Relaxed structures: Fm-3m AgCl(100) on Pm-3m SrTiO3(100)

1 cell of AgCl(100) on 1 of SrTiO3(100), with [01-1] along [010]; the film is strained by +0.3% and +0.3% in the plane and −0.1% along its normal. The learned potential PET-MAD placed the film on the substrate, for up to three pairs of terminations. DFT then relaxed up to 6 Å on each side of the interface, with the rest of the substrate held and the rest of the film rigid, and the same atoms of each slab alone.

The interface (8 Ag, 8 Cl, 15 O, 5 Sr and 5 Ti atoms), relaxed in r2SCAN+rVV10:
41
Lattice="3.902 0 0 0 3.902 0 0 0 53.76" pbc="T T F"
O 1.948 1.948 7.225
Sr 0.004 0.002 7.433
Ti 1.952 1.952 9.125
O 3.901 1.949 9.171
O 1.95 3.9 9.17
O 1.95 1.949 11.136
Sr 0.002 0.001 11.179
O 1.951 0 13.071
O 0 1.951 13.071
Ti 1.951 1.951 13.071
Sr 0 0 15.022
O 1.951 1.951 15.022
O 1.951 0 16.973
O 0 1.951 16.973
Ti 1.951 1.951 16.973
Sr 0 0 18.924
O 1.951 1.951 18.924
O 1.961 0.011 20.867
Ti 1.929 1.926 20.861
O 0.009 1.962 20.867
O 1.967 1.969 22.818
Sr 3.873 3.875 22.871
O 1.974 0.031 24.724
Ti 1.884 1.887 24.701
O 0.03 1.974 24.724
Ag 0.013 0.015 26.829
Cl 1.981 1.985 27.272
Cl 3.9 0.011 29.861
Ag 1.94 1.956 29.985
Ag 0.007 0.012 32.663
Cl 1.958 1.963 32.663
Cl 0.007 0.012 35.412
Ag 1.958 1.963 35.412
Ag 0.007 0.012 38.16
Cl 1.958 1.963 38.16
Cl 0.007 0.012 40.909
Ag 1.958 1.963 40.909
Cl 1.986 1.979 43.621
Ag 0.036 0.024 43.748
Ag 1.972 1.976 46.315
Cl 0.021 0.03 46.522

The strained slab of Fm-3m AgCl(100) alone (8 Ag and 8 Cl atoms), relaxed in r2SCAN+rVV10:
16
Lattice="3.902 0 0 0 3.902 0 0 0 33.6" pbc="T T F"
Cl 1.961 1.24 7.064
Ag 0.021 3.093 7.426
Ag 1.963 2.006 9.743
Cl 0.008 0.027 9.988
Ag 0.007 0.011 12.678
Cl 1.959 1.962 12.678
Cl 0.007 0.011 15.426
Ag 1.959 1.962 15.426
Ag 0.007 0.011 18.175
Cl 1.959 1.962 18.175
Cl 0.007 0.011 20.923
Ag 1.959 1.962 20.923
Cl 1.986 1.978 23.636
Ag 0.036 0.023 23.762
Ag 1.972 1.974 26.329
Cl 0.021 0.029 26.536

The interface (8 Ag, 8 Cl, 15 O, 5 Sr and 5 Ti atoms), relaxed in r2SCAN+rVV10:
41
Lattice="3.902 0 0 0 3.902 0 0 0 53.76" pbc="T T F"
O 1.989 0.035 7.149
Ti 1.89 1.905 7.243
O 0.046 1.979 7.155
Sr 3.867 3.886 8.983
O 1.97 1.957 9.083
O 1.979 0.001 11.034
O 0.022 1.952 11.034
Ti 1.908 1.948 11.051
Sr 0 0 12.973
O 1.951 1.951 12.973
O 1.951 0 14.924
O 0 1.951 14.924
Ti 1.951 1.951 14.924
Sr 0 0 16.875
O 1.951 1.951 16.875
O 1.951 0 18.826
O 0 1.951 18.826
Ti 1.951 1.951 18.826
Sr 3.901 3.901 20.736
O 1.952 1.95 20.769
O 0.001 1.95 22.717
O 1.951 3.9 22.717
Ti 1.948 1.949 22.755
Sr 3.899 3.899 24.489
O 1.952 1.949 24.68
Ag 1.952 1.94 27.047
Cl 0.002 3.889 27.373
Cl 1.954 1.923 29.957
Ag 0.001 3.881 30.075
Ag 1.967 1.845 32.753
Cl 0.016 3.796 32.753
Cl 1.967 1.845 35.502
Ag 0.016 3.796 35.502
Ag 1.967 1.845 38.251
Cl 0.016 3.796 38.251
Cl 1.967 1.845 40.999
Ag 0.016 3.796 40.999
Cl 0.044 3.812 43.712
Ag 1.995 1.857 43.838
Ag 0.03 3.809 46.405
Cl 1.98 1.863 46.612
